Relaxed structures: I4/mmm Sr2TiO4(001) on Fd-3m Si(100)

1 cell of Sr2TiO4(001) on 1 of Si(100), with [100] along [011]; the film is strained by −1.1% and −1.1% in the plane and +0.9% along its normal. The learned potential PET-MAD placed the film on the substrate, for up to three pairs of terminations. DFT then relaxed up to 6 Å on each side of the interface, with the rest of the substrate held and the rest of the film rigid, and the same atoms of each slab alone.

The interface (2 H, 12 O, 17 Si, 6 Sr and 3 Ti atoms), relaxed in r2SCAN+rVV10:
40
Lattice="3.8403 0 0 0 3.8403 0 0 0 56" pbc="T T F"
H 1.923 1.659 7.35
H 1.915 3.691 8.5
Si 1.92 2.223 8.724
Si 3.839 1.895 10.015
Si 0 3.818 11.371
Si 1.92 0.002 12.727
Si 1.92 1.92 14.082
Si 0 1.92 15.44
Si 0 0 16.797
Si 1.92 0 18.155
Si 1.92 1.92 19.513
Si 0 1.92 20.871
Si 0 0 22.229
Si 1.92 0 23.586
Si 1.92 1.92 24.944
Si 0.003 1.917 26.31
Si 3.83 3.837 27.676
Si 1.908 3.837 29.056
Si 2.561 1.917 30.287
O 2.092 1.916 31.963
Sr 0.34 3.836 32.115
O 0.25 1.915 34.001
O 2.186 3.835 33.955
Ti 2.188 1.915 34.051
Sr 0.259 3.835 35.843
O 2.163 1.915 35.999
O 0.253 3.834 38.322
Sr 2.173 1.914 38.472
O 0.253 1.914 40.326
Ti 0.253 3.834 40.326
O 2.173 3.834 40.327
Sr 2.173 1.914 42.18
O 0.253 3.834 42.33
O 2.169 1.915 44.662
Sr 0.253 3.837 44.809
O 0.25 1.915 46.673
Ti 2.171 1.917 46.685
O 2.17 3.835 46.672
Sr 0.255 3.839 48.486
O 2.168 1.913 48.64

The strained slab of I4/mmm Sr2TiO4(001) alone (12 O, 6 Sr and 3 Ti atoms), relaxed in r2SCAN+rVV10:
21
Lattice="3.8403 0 0 0 3.8403 0 0 0 30.24" pbc="T T F"
O 2.19 1.907 6.812
Sr 0.269 3.829 6.971
O 0.27 1.907 8.781
Ti 2.189 1.908 8.771
O 2.19 3.827 8.781
Sr 0.27 3.827 10.647
O 2.19 1.907 10.79
O 0.271 3.826 13.116
Sr 2.191 1.906 13.266
O 0.271 1.906 15.119
Ti 0.271 3.826 15.119
O 2.191 3.826 15.12
Sr 2.191 1.906 16.973
O 0.271 3.826 17.123
O 2.187 1.907 19.456
Sr 0.271 3.829 19.602
O 0.268 1.907 21.466
Ti 2.189 1.909 21.478
O 2.188 3.827 21.465
Sr 0.272 3.831 23.279
O 2.186 1.905 23.433
